Relaxed crystal structures

RbPSeS2 (Immm), relaxed in r2SCAN+rVV10:
{"group": "Immm", "cell": {"a": 7.033, "b": 8.302, "c": 9.451}, "sites": [["Rb", "4g", 0, 0.2631, 0], ["P", "4i", 0, 0, 0.3344], ["Se", "4h", 0, 0.2038, 0.5], ["S", "8m", 0.2417, 0, 0.2272]]}

LiAgP2S6 (C2/m), relaxed in r2SCAN+rVV10:
{"group": "C2/m", "cell": {"a": 11.207, "b": 6.921, "c": 13.311, "beta": 126.61}, "sites": [["Ag", "4g", 0, 0.2223, 0], ["Li", "4h", 0, 0.2432, 0.5], ["P", "4i", 0.158, 0, 0.8537], ["P", "4i", 0.151, 0, 0.3686], ["S", "4i", 0.328, 0, 0.8433], ["S", "4i", 0.3137, 0, 0.3502], ["S", "4i", 0.2061, 0, 0.0255], ["S", "4i", 0.2024, 0, 0.5405], ["S", "8j", -0.0049, 0.2251, 0.2586]]}

CuPS3 (P42/mnm), relaxed in r2SCAN+rVV10:
{"group": "P4_2/mnm", "cell": {"a": 8.619, "c": 6.939}, "sites": [["Cu", "4d", 0, 0.5, 0.25], ["P", "4f", 0.1185, 0.1185, 0], ["S", "4e", 0, 0, 0.2254], ["S", "8i", 0.3492, 0.0816, 0]]}

AgPS3 (P42/mnm), relaxed in r2SCAN+rVV10:
{"group": "P4_2/mnm", "cell": {"a": 5.35, "c": 16.292}, "sites": [["Ag", "4d", 0, 0.5, 0.25], ["P", "4e", 0, 0, 0.0879], ["S", "4f", 0.2072, 0.2072, 0], ["S", "8j", 0.2681, 0.2681, 0.3525]]}

Ca4PBr5 (P21/m), relaxed in r2SCAN+rVV10:
{"group": "P2_1/m", "cell": {"a": 7.179, "b": 4.229, "c": 20.089, "beta": 96.17}, "sites": [["Ca", "2e", 0.4309, 0.75, 0.071], ["Ca", "2e", 0.9429, 0.25, 0.0727], ["Ca", "2e", 0.846, 0.75, 0.2598], ["Ca", "2e", 0.3877, 0.25, 0.4134], ["P", "2e", 0.7483, 0.75, 0.0015], ["Br", "2e", 0.1295, 0.75, 0.1717], ["Br", "2e", 0.6498, 0.25, 0.1782], ["Br", "2e", 0.5155, 0.75, 0.3325], ["Br", "2e", 0.0119, 0.25, 0.3424], ["Br", "2e", 0.2667, 0.75, 0.4971]]}

LiAg2P3S9 (C2/m), relaxed in r2SCAN+rVV10:
{"group": "C2/m", "cell": {"a": 11.235, "b": 6.908, "c": 20.111, "beta": 126.89}, "sites": [["Li", "4g", 0, 0.2432, 0], ["Ag", "8j", 0.0035, 0.2228, 0.3324], ["P", "4i", 0.1503, 0, 0.9128], ["P", "4i", 0.1598, 0, 0.235], ["P", "4i", 0.1544, 0, 0.5734], ["S", "4i", 0.3128, 0, 0.9008], ["S", "4i", 0.2025, 0, 0.0269], ["S", "4i", 0.3297, 0, 0.2285], ["S", "4i", 0.2093, 0, 0.3493], ["S", "4i", 0.3194, 0, 0.5627], ["S", "4i", 0.2075, 0, 0.6883], ["S", "8j", 0.0061, 0.2254, 0.1605], ["S", "4h", 0, 0.2254, 0.5]]}

Zn3SiP2Br4 (P-4m2), relaxed in r2SCAN+rVV10:
{"group": "P-4m2", "cell": {"a": 3.769, "c": 17.101}, "sites": [["Si", "1a", 0, 0, 0], ["P", "2g", 0, 0.5, 0.0764], ["Zn", "2f", 0.5, 0.5, 0.1557], ["Zn", "1c", 0.5, 0.5, 0.5], ["Br", "2g", 0, 0.5, 0.755], ["Br", "2g", 0, 0.5, 0.4122]]}

Mg4PI5 (P21/m), relaxed in r2SCAN:
{"group": "P2_1/m", "cell": {"a": 7.186, "b": 4.155, "c": 21.399, "beta": 88.11}, "sites": [["Mg", "2e", 0.0735, 0.75, 0.0521], ["Mg", "2e", 0.5824, 0.25, 0.0508], ["Mg", "2e", 0.7519, 0.75, 0.2546], ["Mg", "2e", 0.5813, 0.25, 0.4187], ["P", "2e", 0.7483, 0.75, -0.0006], ["I", "2e", 0.08, 0.75, 0.1779], ["I", "2e", 0.5663, 0.25, 0.1811], ["I", "2e", 0.4212, 0.75, 0.3409], ["I", "2e", 0.906, 0.25, 0.333], ["I", "2e", 0.745, 0.75, 0.4962]]}

Mg2Zn2PBr5 (P21/m), relaxed in r2SCAN:
{"group": "P2_1/m", "cell": {"a": 6.709, "b": 3.871, "c": 19.343, "beta": 88.39}, "sites": [["Zn", "2e", 0.0701, 0.75, 0.054], ["Zn", "2e", 0.5863, 0.25, 0.0513], ["Mg", "2e", 0.7534, 0.75, 0.252], ["Mg", "2e", 0.5818, 0.25, 0.4179], ["P", "2e", 0.7481, 0.75, -0.0015], ["Br", "2e", 0.0801, 0.75, 0.1768], ["Br", "2e", 0.5709, 0.25, 0.1791], ["Br", "2e", 0.4302, 0.75, 0.3393], ["Br", "2e", 0.8992, 0.25, 0.3314], ["Br", "2e", 0.7372, 0.75, 0.4963]]}

Ca4PBr5 (C2/m), relaxed in r2SCAN+rVV10:
{"group": "C2/m", "cell": {"a": 18.089, "b": 4.182, "c": 8.19, "beta": 105.16}, "sites": [["Ca", "4i", 0.1611, 0, 0.1015], ["Ca", "4i", 0.4977, 0, 0.7637], ["P", "2a", 0, 0, 0], ["Br", "2c", 0, 0, 0.5], ["Br", "4i", 0.3309, 0, 0.1514], ["Br", "4i", 0.3307, 0, 0.6551]]}
